Relaxed structures from a DFT study of the aqueous cleavage of the Si-O bond of Si(OH)2-O in the ring Si(OH)2O(SiH2O) (a cluster model of strained SiO2) by HF2⁻; 3 further explicit waters

They can include metastable forms and fragments. Learned potentials proposed many of the starting structures.

The reactants' complex (2 F, 11 H, 7 O and 2 Si atoms, charge -1, singlet), relaxed in B3LYP-D4 in a continuum of water:
22
pbc="F F F"
O 0.362 2.141 0.328
Si -1.066 1.404 0.236
O -1.413 0.46 1.491
O -1.33 0.653 -1.265
Si -2.571 1.731 -1.636
O -2.304 2.467 -0.14
F 2.944 -0.267 -0.765
F 2.348 0.779 1.218
O 0.268 -2.905 0.561
O 0.587 -1.379 -1.696
O 0.611 -0.916 2.419
H 1.152 1.663 0.72
H -0.666 -0.068 1.923
H -3.892 1.09 -1.74
H -2.264 2.608 -2.777
H 1.419 -0.923 -1.449
H 0.94 -3.602 0.521
H 0.373 -2.397 -0.284
H -0.104 -0.685 -1.672
H 2.7 0.201 0.134
H 1.349 -0.366 2.069
H 0.558 -1.69 1.803

The products' complex (2 F, 11 H, 7 O and 2 Si atoms, charge -1, singlet), relaxed in B3LYP-D4 in a continuum of water:
22
pbc="F F F"
O 0.978 1.916 -1.079
Si 0.407 2.053 0.418
O -1.155 2.462 0.534
O 0.77 0.76 1.327
Si 0.381 -0.643 2.081
O 0.286 -1.877 1.002
F 1.184 3.302 1.081
F 0.95 -0.245 -2.304
O -2.903 0.823 -0.59
O 2.176 -1.999 -0.847
O -1.284 -1.208 -1.299
H 0.974 1.024 -1.581
H -1.844 1.86 0.125
H 1.444 -0.886 3.081
H -0.951 -0.536 2.71
H 1.055 -1.992 0.365
H -2.336 0.047 -0.859
H -3.533 0.467 0.055
H 1.776 -1.306 -1.449
H 3.026 -1.634 -0.559
H -0.484 -0.833 -1.753
H -0.916 -1.554 -0.46

An intermediate (2 F, 11 H, 7 O and 2 Si atoms, charge -1, singlet), relaxed in B3LYP-D4 in a continuum of water:
22
pbc="F F F"
O 0.256 -0.063 -1.542
Si -0.897 0.806 -0.715
O -1.431 0.214 0.745
O -1.24 2.397 -1.163
Si -0.022 3.215 -0.365
O 0.557 1.799 0.229
F -2.149 0.128 -1.562
F 2.024 0.918 1.867
O -0.824 -2.559 0.981
O -0.06 -2.809 -1.697
O 1.716 -1.865 2
H 1.169 0.135 -1.286
H -0.931 0.53 1.512
H -0.544 4.148 0.656
H 0.888 3.914 -1.296
H 1.386 1.337 1.147
H -0.605 -2.762 0.043
H -1.172 -1.644 0.942
H 0.052 -1.832 -1.754
H -0.775 -3.016 -2.317
H 1.774 -0.892 1.929
H 0.828 -2.099 1.649
